Crystal record: NaCaScF6 (P3)

NaCaScF6 was derived from NaCaYF6 (P3; itself a constructed crystal) by replacing Y by Sc.

Method
Structure relaxed by HSE06 in the program VASP. Also run on that structure: RPA@r2SCAN (VASP). Relaxed separately: r2SCAN (VASP) and the machine-learned potential PET-MAD-S 1.6.

Computing times, on virtual CPUs of a shared AMD EPYC server
Method | k-points | One run
HSE06 (VASP) | 3×3×5 | 11 min on 16 CPUs
r2SCAN (VASP) | 5×5×7 | 5.1 min on 2 CPUs
r2SCAN+rVV10 (VASP) | 5×5×7 | 14 min on 1 CPU
MVS (VASP) | 5×5×7 | 6.5 min on 1 CPU
DD-r2SCANH (VASP) | 3×3×4 | 5.3 min on 12 CPUs
RPA@r2SCAN (VASP) | n/a | 57 min on 16 CPUs
HSE06+BSE (VASP) | 4×4×5 | 8 min on 16 CPUs
PET-MAD-S 1.6 | n/a | under 1 s on 1 CPU
One run is the wall time to compute the 9-atom cell from scratch, at fixed geometry with those k-points, plus any analysis of its bands, orbitals and charges, which differs between methods. One run of DD-r2SCANH (VASP) leaves out the run for its permittivity. Semilocal runs correct the energies, forces and stresses of HSE06 (VASP) for a coarse k-mesh, and a single run's time leaves them out. The time of a method with +BSE in its name includes its semilocal bands and screening, but not the run whose gap it borrows. The RPA's time for a cell covers about twenty starts of its program, on the primitive cell and several k-meshes, which count as one run.

The RPA's numerical error is about 5 meV per atom in a crystal with a clear gap and 15 in one without, or at times three times that, so it doesn't resolve smaller differences. The HSE06 k-mesh is coarse, which can put its gap about 0.05 eV off.

Properties
Method | Band gap (eV) | Formation energy (eV/atom) | Volume per atom (Å³) | Bulk modulus (GPa)
HSE06 | 8.76 | −3.814 | 11.40 | n/a
r2SCAN | 6.96 | −3.979 | 11.20 | n/a
RPA@r2SCAN | n/a | −3.892 | n/a | n/a
PET-MAD-S 1.6 | n/a | −3.990 | 11.10 | 90

In HSE06 the gap is indirect. The hybrid DD-r2SCANH in the program VASP disagrees on the band gap, giving 11.84 eV. Excitons were added by the Bethe-Salpeter equation (HSE06+BSE, in VASP), on PBEsol bands moved rigidly to the gap of HSE06. In tests, such excitons' binding energies lay up to 35% above those of published calculations. The ions are held still. In a polar crystal their screening weakens the real binding, at times severalfold if it is well under 1 eV. The equation's k-mesh and limited bands can put its refractive index 5% off, or 10% near the absorption edge. HSE06's gap is often 1 to 3 eV too narrow in a wide-gap crystal, and about 1 eV in a thin film, which puts the excitons too low by as much, and an index up to 15% too high. In HSE06+BSE, the lowest direct exciton's binding energy is 2.33 eV, the lowest bright exciton's energy is 6.92 eV and the mean refractive index at 589 nm is 1.63. The binding energy counts from the smallest direct gap, and that exciton is dark or weak.

Stability
At 0 K, PET-MAD-S 1.6 finds no imaginary vibration in a supercell of 18 atoms.

Structure
data_NaCaScF6
_symmetry_space_group_name_H-M 'P3'
_symmetry_Int_Tables_number 143
_cell_length_a 5.889
_cell_length_b 5.889
_cell_length_c 3.415
_cell_angle_alpha 90
_cell_angle_beta 90
_cell_angle_gamma 120
loop_
_atom_site_label
_atom_site_fract_x
_atom_site_fract_y
_atom_site_fract_z
F1 0.0554 0.3832 0.2642
F2 0.4073 0.304 0.7665
Na1 0 0 0.9855
Ca1 0.3333 0.6667 0.7595
Sc1 0.6667 0.3333 0.2719

Na has 6 F at 2.29 to 2.32 Å.